Relaxed surfaces of AgZnInTe3 (Cm)

Miller indices refer to the conventional cell with roughly a = 15.1 Å, b = 4.5 Å, c = 6.5 Å, beta = 115.3°. A slab's termination, or an adsorbate's site, needn't be the most stable one. Unless it was free, the lattice is the bulk crystal's, which may come from another functional.

A (112) slab (5 Ag, 5 In, 15 Te and 5 Zn atoms), relaxed in r2SCAN+rVV10 with the first 6 atoms held:
30
Lattice="7.7383 0 0 0.0681 10.9424 0 0 0 23.5271" pbc="T T F"
Te 2.491 0.827 11.728
Ag 2.583 3.579 11.745
In 5.246 7.276 11.699
Te 0.141 8.219 11.676
Zn 0.115 10.876 11.78
Te 5.23 4.447 11.851
Te 2.706 1.037 6.883
Te 5.246 4.32 7.094
Te 0.324 8.064 7.165
Zn 2.964 3.397 7.867
Ag 5.682 6.92 7.871
In 0.627 10.672 7.922
Ag 3.672 10.937 9.308
In 6.513 3.63 9.443
Te 1.393 4.629 9.484
Zn 1.357 7.303 9.45
Te 3.845 8.148 9.467
Te 6.39 0.788 9.649
Te 6.546 0.868 13.9
Te 1.155 4.709 13.877
In 3.982 10.822 13.946
Zn 6.573 3.516 14.018
Te 3.867 7.997 14.072
Ag 0.905 7.591 14.303
In 2.923 3.328 15.39
Ag 0.429 10.339 15.632
Zn 5.726 7.03 15.661
Te 5.333 4.442 16.158
Te 2.711 0.741 16.324
Te 7.719 7.977 16.835

A (51-2) slab (5 Ag, 5 In, 15 Te and 5 Zn atoms), relaxed in r2SCAN+rVV10 with the first 6 atoms held:
30
Lattice="7.7303 0 0 -0.0522 10.9425 0 0 0 23.5464" pbc="T T F"
In 1.264 3.732 11.734
Te 3.823 8.323 11.68
Zn 3.931 0.037 11.769
Te 1.411 0.904 11.808
Ag 6.411 7.33 11.809
Te 6.371 4.577 11.866
Te 6.514 4.473 6.929
Te 1.197 1.05 7.139
Te 3.664 8.027 7.177
Zn 0.952 3.512 7.907
In 6.069 6.967 7.916
Ag 3.412 10.632 7.917
In 7.695 0.159 9.439
Ag 5.364 3.823 9.381
Te 2.633 4.696 9.482
Zn 2.628 7.37 9.49
Te 5.084 1.023 9.632
Te 0.11 8.252 9.609
Te 5.249 0.978 13.899
In 2.472 7.28 13.942
Te 2.683 4.475 14.031
Te 7.684 8.419 14.049
Zn 5.276 3.66 14.089
Ag 0.315 0.335 14.37
Zn 6.194 6.915 15.469
Ag 0.797 3.289 15.669
In 3.404 10.802 15.681
Te 3.906 8.089 16.24
Te 6.189 4.532 16.337
Te 1.3 0.907 16.879
